Relaxed crystal structures

RbPbI3 (Pm-3m), relaxed in r2SCAN+rVV10:
{"group": "Pm-3m", "cell": {"a": 6.26}, "sites": [["Rb", "1a", 0, 0, 0], ["Pb", "1b", 0.5, 0.5, 0.5], ["I", "3c", 0, 0.5, 0.5]]}
